Relaxed point defects in Sn3Ir2S3 (R-3)

Each is one defect in a periodic cell, named by the atoms that it adds and removes. Nearby atoms may have rearranged, and its site needn't be the most stable one. Unless it was free, the lattice is the bulk crystal's, which may come from another functional.

In in place of one Sn atom (InIr16S24Sn23, atomic moments summing to 0.8 μB), loosely relaxed in r2SCAN:
64
Lattice="-6.1878 -10.7176 0 -12.3756 0 0 0 -7.1451 -10.1246" pbc="T T T"
Sn -7.373 -12.441 -10.016
Sn -4.096 -10.858 -10.019
Sn -7.065 -8.82 -10.033
Sn -15.571 -17.159 -9.161
Sn -8.3 -15.631 -9.166
Sn -13.262 -10.067 -9.171
Ir -12.374 -14.296 -8.722
Ir -6.163 -14.303 -8.719
Ir -9.286 -8.957 -8.733
Ir -3.101 -8.893 -8.676
S -4.04 -13.022 -8.609
S -9.265 -11.435 -8.606
S -5.255 -7.689 -8.612
S -13.611 -16.054 -7.58
S -10.241 -14.478 -7.571
S -13.278 -12.345 -7.572
S -11.472 -9.088 -7.623
S -2.131 -6.944 -7.596
S -11.131 -5.395 -7.608
S -7.108 -13.743 -6.58
S -15.474 -10.016 -6.564
S -8.335 -8.413 -6.587
Ir -15.464 -12.484 -6.461
Ir -9.267 -12.52 -6.459
Ir -6.209 -7.152 -6.468
Ir -12.369 -7.148 -6.452
Sn -11.499 -11.348 -6.037
Sn -4.081 -5.803 -6.028
Sn -9.174 -4.282 -6.034
Sn -5.302 -12.622 -5.152
Sn -4.985 -8.999 -5.157
Sn -8.279 -10.539 -5.148
Sn -13.565 -8.864 -4.959
Sn -10.283 -7.331 -4.96
Sn -13.259 -5.252 -4.959
Sn -9.39 -13.58 -4.087
Sn -14.484 -12.067 -4.096
Sn -7.056 -6.516 -4.098
Ir -12.361 -10.725 -3.671
Ir -6.188 -10.716 -3.66
Ir -3.101 -5.384 -3.664
Ir -9.281 -5.34 -3.669
S -10.23 -9.46 -3.518
S -15.46 -7.859 -3.546
S -11.444 -4.137 -3.539
S -7.422 -12.513 -2.558
S -8.315 -3.388 -2.551
S -4.974 -1.847 -2.59
S -16.428 -10.906 -2.513
S -7.098 -8.762 -2.511
S -5.283 -5.522 -2.548
S -13.294 -10.171 -1.526
S -9.28 -6.406 -1.512
S -14.524 -4.835 -1.52
Ir -15.453 -8.947 -1.398
Ir -9.288 -8.852 -1.412
Ir -12.393 -3.582 -1.408
Ir -6.186 -3.585 -1.385
Sn -5.309 -7.774 -0.969
Sn -10.261 -2.24 -0.977
In -2.987 -0.722 -0.997
Sn -11.485 -9.045 -0.098
Sn -14.464 -6.96 -0.091
Sn -11.179 -5.429 -0.089

In in place of one Sn atom (InIr32S48Sn47, charge -1), relaxed in r2SCAN:
128
Lattice="0 14.2901 5.0623 12.3756 -7.1451 5.0623 12.3756 7.1451 -5.0623" pbc="T T T"
Ir 15.459 5.33 -3.672
Ir 9.272 5.378 -3.663
Ir 12.403 10.729 -3.676
S 13.291 5.173 -2.574
S 10.248 7.334 -2.545
S 13.6 8.901 -2.537
S 9.26 4.284 -1.517
S 16.407 5.879 -1.525
S 11.465 11.317 -1.544
Ir 12.385 7.113 -1.431
Sn 13.264 2.955 -0.975
Sn 15.562 10.01 -0.961
Sn 8.309 8.48 -0.947
Sn 7.08 1.677 -0.094
Sn 19.463 1.676 -0.088
Sn 4.104 3.742 -0.092
Sn 16.477 3.753 -0.096
Sn 7.389 5.293 -0.087
Sn 19.762 5.293 -0.092
Sn 13.258 12.373 -0.089
Sn 10.295 14.456 -0.092
Sn 13.569 16.002 -0.097
Sn 11.19 5.447 0.096
Sn 14.429 6.995 0.099
In 11.482 9.02 0.113
Sn 9.196 11.389 0.943
Sn 2.978 0.704 0.974
Sn 15.367 0.707 0.964
Sn 10.274 2.244 0.958
Sn 22.65 2.236 0.978
Sn 5.302 7.769 0.976
Sn 17.673 7.773 0.961
Sn 16.455 12.951 0.966
Sn 11.497 18.482 0.97
Ir 9.265 -1.766 1.398
Ir 15.462 -1.806 1.4
Ir 6.189 3.57 1.399
Ir 12.401 3.582 1.396
Ir 18.565 3.573 1.396
Ir 3.076 8.949 1.396
Ir 9.218 8.9 1.425
Ir 21.644 8.915 1.395
Ir 15.462 8.959 1.404
Ir 6.21 14.289 1.399
Ir 12.38 14.29 1.399
Ir 18.586 14.289 1.403
S 7.111 -0.552 1.521
S 19.49 -0.555 1.533
S 2.163 4.833 1.52
S 14.535 4.844 1.518
S 9.294 6.437 1.519
S 21.675 6.437 1.513
S 13.315 10.188 1.526
S 8.345 15.548 1.521
S 15.491 17.144 1.517
S 13.282 -1.946 2.506
S 10.232 0.196 2.507
S 13.618 1.762 2.506
S 7.063 8.757 2.53
S 19.467 8.772 2.505
S 4.042 10.907 2.512
S 16.426 10.914 2.519
S 7.435 12.47 2.504
S 19.804 12.477 2.515
S 4.944 1.809 2.558
S 17.327 1.812 2.556
S 8.335 3.38 2.551
S 20.713 3.38 2.555
S 5.282 5.511 2.56
S 17.658 5.518 2.558
S 11.142 12.528 2.557
S 14.522 14.098 2.552
S 11.47 16.231 2.563
S 9.262 -2.861 3.543
S 16.408 -1.267 3.547
S 11.455 4.129 3.537
S 3.075 7.856 3.544
S 15.45 7.858 3.545
S 10.216 9.451 3.532
S 22.593 9.451 3.542
S 5.271 14.848 3.539
S 17.649 14.847 3.546
Ir 6.168 -0.007 3.663
Ir 12.375 0.001 3.666
Ir 18.546 0 3.67
Ir 9.296 5.34 3.664
Ir 21.674 5.349 3.657
Ir 3.106 5.377 3.667
Ir 15.483 5.377 3.667
Ir 6.18 10.713 3.674
Ir 12.359 10.725 3.675
Ir 18.565 10.717 3.674
Ir 9.292 16.091 3.665
Ir 15.488 16.056 3.666
Sn 13.261 -4.211 4.098
Sn 8.292 1.336 4.097
Sn 15.573 2.863 4.097
Sn 7.067 6.519 4.096
Sn 19.451 6.509 4.1
Sn 2.106 12.045 4.097
Sn 14.487 12.054 4.098
Sn 9.384 13.576 4.091
Sn 21.767 13.584 4.105
Sn 13.267 5.248 4.967
Sn 10.288 7.328 4.961
Sn 13.571 8.868 4.966
Sn 11.177 -1.718 5.153
Sn 14.462 -0.18 5.157
Sn 11.483 1.896 5.155
Sn 4.993 8.995 5.162
Sn 17.368 8.995 5.158
Sn 8.278 10.541 5.152
Sn 20.653 10.54 5.163
Sn 5.3 12.618 5.157
Sn 17.677 12.614 5.164
Sn 9.175 4.284 6.027
Sn 16.456 5.808 6.03
Sn 11.489 11.351 6.026
Ir 12.375 7.145 6.454
S 13.294 3.015 6.584
S 8.346 8.408 6.586
S 15.491 10.003 6.584
S 11.136 5.385 7.616
S 14.518 6.95 7.615
S 11.471 9.09 7.617
Ir 12.35 3.565 8.725
Ir 15.486 8.905 8.73
Ir 9.3 8.951 8.733
